Relaxed crystal structures

Hf2Ni2Be15 (R-3m), relaxed in r2SCAN:
{"group": "R-3m", "cell": {"a": 7.535, "c": 11.006}, "sites": [["Hf", "6c", 0, 0, 0.3431], ["Ni", "6c", 0, 0, 0.1058], ["Be", "9d", 0.5, 0, 0.5], ["Be", "18f", 0.2815, 0, 0], ["Be", "18h", 0.5004, 0.4996, 0.1575]]}

HfNi4Be4 (P42/nmc), relaxed in r2SCAN:
{"group": "P4_2/nmc", "origin": 1, "cell": {"a": 5.089, "c": 7.34}, "sites": [["Hf", "2b", 0, 0, 0.5], ["Ni", "8g", 0, 0.2632, 0.1095], ["Be", "8g", 0, 0.2995, 0.8124]]}

Hf2Ni6Be11 (R-3m), relaxed in r2SCAN:
{"group": "R-3m", "cell": {"a": 7.824, "c": 10.689}, "sites": [["Hf", "6c", 0, 0, 0.3515], ["Be", "6c", 0, 0, 0.1006], ["Be", "9d", 0.5, 0, 0.5], ["Be", "18f", 0.2847, 0, 0], ["Ni", "18h", 0.5077, 0.4923, 0.1456]]}

Hf2Ni3Be14 (R-3m), relaxed in r2SCAN:
{"group": "R-3m", "cell": {"a": 7.586, "c": 11.146}, "sites": [["Hf", "6c", 0, 0, 0.3368], ["Be", "6c", 0, 0, 0.1002], ["Ni", "9d", 0.5, 0, 0.5], ["Be", "18f", 0.289, 0, 0], ["Be", "18h", 0.5, 0.5, 0.1549]]}

Hf2Ni8Be9 (R-3m), relaxed in r2SCAN:
{"group": "R-3m", "cell": {"a": 7.91, "c": 10.668}, "sites": [["Hf", "6c", 0, 0, 0.3479], ["Ni", "6c", 0, 0, 0.1045], ["Be", "9d", 0.5, 0, 0.5], ["Be", "18f", 0.2797, 0, 0], ["Ni", "18h", 0.5045, 0.4955, 0.1391]]}

Hf2Ni9Be8 (R-3m), relaxed in r2SCAN:
{"group": "R-3m", "cell": {"a": 8.072, "c": 10.609}, "sites": [["Hf", "6c", 0, 0, 0.3504], ["Be", "6c", 0, 0, 0.1046], ["Ni", "9d", 0.5, 0, 0.5], ["Be", "18f", 0.2906, 0, 0], ["Ni", "18h", 0.5009, 0.4991, 0.1482]]}

Hf2Ni3Be14 (R3m), relaxed in r2SCAN:
{"group": "R3m", "cell": {"a": 7.612, "c": 10.902}, "sites": [["Hf", "3a", 0, 0, 0.346], ["Hf", "3a", 0, 0, 0.6572], ["Be", "3a", 0, 0, 0.0992], ["Be", "3a", 0, 0, 0.9034], ["Be", "9b", 0.5011, 0.4989, 0.497], ["Be", "18c", 0.2868, 0.0019, -0.0058], ["Ni", "9b", 0.5, 0.5, 0.1467], ["Be", "9b", 0.4976, 0.5024, 0.8415]]}

HfNi4B4 (P42/nmc), relaxed in PBE:
{"group": "P4_2/nmc", "origin": 1, "cell": {"a": 4.974, "c": 6.923}, "sites": [["Hf", "2b", 0, 0, 0.5], ["Ni", "8g", 0, 0.2529, 0.1353], ["B", "8g", 0, 0.3274, 0.841]]}

HfNi4B4 (P42/nmc), no spin, relaxed in r2SCAN:
{"group": "P4_2/nmc", "origin": 1, "cell": {"a": 4.942, "c": 6.857}, "sites": [["Hf", "2b", 0, 0, 0.5], ["Ni", "8g", 0, 0.2532, 0.134], ["B", "8g", 0, 0.3263, 0.8393]]}

Hf2Ni4Be13 (C2/m), relaxed in r2SCAN:
{"group": "C2/m", "cell": {"a": 8.502, "b": 7.603, "c": 5.746, "beta": 96.45}, "sites": [["Hf", "4i", 0.3468, 0, 0.6481], ["Be", "4i", 0.0991, 0, 0.9023], ["Be", "2c", 0, 0, 0.5], ["Be", "4e", 0.25, 0.25, 0], ["Be", "4g", 0, 0.2884, 0], ["Be", "8j", 0.135, 0.1448, 0.2822], ["Be", "4i", 0.6565, 0, 0.8551], ["Ni", "8j", 0.3911, 0.25, 0.3438]]}
